Relaxed structures: Fm-3m NaI(100) on F-43m CdTe(110)

3 cells of NaI(100) on 2 of CdTe(110), with [011] along [1-10]; the film is strained by +2.3% and −3.6% in the plane and +0.6% along its normal. The learned potential PET-MAD placed the film on the substrate, for up to three pairs of terminations. DFT then relaxed up to 6 Å on each side of the interface, with the rest of the substrate held and the rest of the film rigid, and the same atoms of each slab alone.

The interface (20 Cd, 18 I, 18 Na and 20 Te atoms), relaxed in r2SCAN+rVV10:
76
Lattice="4.6152 0 0 0 13.0538 0 0 0 53.76" pbc="T T F"
Te 4.613 5.041 6.773
Te 4.613 11.568 6.773
Cd 2.304 3.733 7.579
Cd 2.304 10.26 7.579
Cd 4.614 6.459 9.193
Cd 4.614 12.986 9.193
Te 2.305 1.579 9.321
Te 2.305 8.106 9.321
Cd 2.308 3.264 11.584
Te 0 4.895 11.584
Cd 2.308 9.79 11.584
Te 0 11.422 11.584
Cd 0 0 13.891
Te 2.308 1.632 13.891
Cd 0 6.527 13.891
Te 2.308 8.159 13.891
Cd 2.308 3.264 16.199
Te 0 4.895 16.199
Cd 2.308 9.79 16.199
Te 0 11.422 16.199
Cd 0 0 18.506
Te 2.308 1.632 18.506
Cd 0 6.527 18.506
Te 2.308 8.159 18.506
Cd 2.308 3.264 20.814
Te 0 4.895 20.814
Cd 2.308 9.79 20.814
Te 0 11.422 20.814
Cd 0 0 23.122
Te 2.308 1.632 23.122
Cd 0 6.527 23.122
Te 2.308 8.159 23.122
Te 0 4.835 25.411
Cd 2.308 9.821 25.402
Te 0 11.424 25.412
Cd 2.308 3.169 25.498
Cd 4.615 6.975 27.161
Cd 0 0.179 27.549
Te 2.307 8.346 27.782
Te 2.308 1.704 27.873
I 4.615 11.705 30.322
Na 2.307 9.443 30.767
Na 2.305 0.883 30.945
I 4.613 7.232 31.024
I 4.613 3.003 31.118
Na 2.306 5.089 31.1
I 2.301 9.531 34.034
I 2.301 0.735 34.13
Na 4.608 7.306 34.145
Na 4.609 11.661 34.133
Na 4.609 2.971 34.189
I 2.301 5.147 34.261
Na 2.301 0.781 37.364
I 4.609 2.957 37.364
Na 2.301 5.133 37.364
I 4.609 7.308 37.364
Na 2.301 9.484 37.364
I 4.609 11.659 37.364
I 2.301 0.781 40.573
Na 4.609 2.957 40.573
I 2.301 5.133 40.573
Na 4.609 7.308 40.573
I 2.301 9.484 40.573
Na 4.609 11.659 40.573
I 4.611 2.957 43.738
I 4.611 7.308 43.738
I 4.611 11.66 43.738
Na 2.312 0.785 43.807
Na 2.312 5.136 43.807
Na 2.312 9.488 43.807
Na 0 2.958 46.844
Na 0 7.309 46.844
Na 0 11.66 46.844
I 2.307 0.78 47.028
I 2.307 5.132 47.028
I 2.307 9.483 47.028

The strained slab of Fm-3m NaI(100) alone (18 I and 18 Na atoms), relaxed in r2SCAN+rVV10:
36
Lattice="4.6152 0 0 0 13.0538 0 0 0 30.24" pbc="T T F"
I 4.606 2.935 7.068
I 4.61 7.287 7.064
I 4.608 11.634 7.065
Na 2.308 5.104 7.249
Na 2.297 0.751 7.252
Na 2.295 9.454 7.252
I 2.299 0.762 10.348
Na 4.604 2.933 10.279
I 2.3 5.115 10.349
Na 4.6 7.285 10.274
Na 4.604 11.638 10.274
I 2.298 9.463 10.352
Na 2.298 0.766 13.513
I 4.606 2.941 13.513
Na 2.298 5.117 13.513
I 4.606 7.293 13.513
Na 2.298 9.468 13.513
I 4.606 11.644 13.513
I 2.298 0.766 16.721
Na 4.606 2.941 16.721
I 2.298 5.117 16.721
Na 4.606 7.293 16.721
I 2.298 9.468 16.721
Na 4.606 11.644 16.721
I 4.608 2.942 19.887
I 4.608 7.293 19.887
I 4.608 11.644 19.887
Na 2.309 0.77 19.955
Na 2.309 5.121 19.955
Na 2.309 9.472 19.955
Na 4.613 2.942 22.992
Na 4.613 7.293 22.992
Na 4.613 11.645 22.992
I 2.304 0.765 23.176
I 2.304 5.116 23.176
I 2.304 9.467 23.176
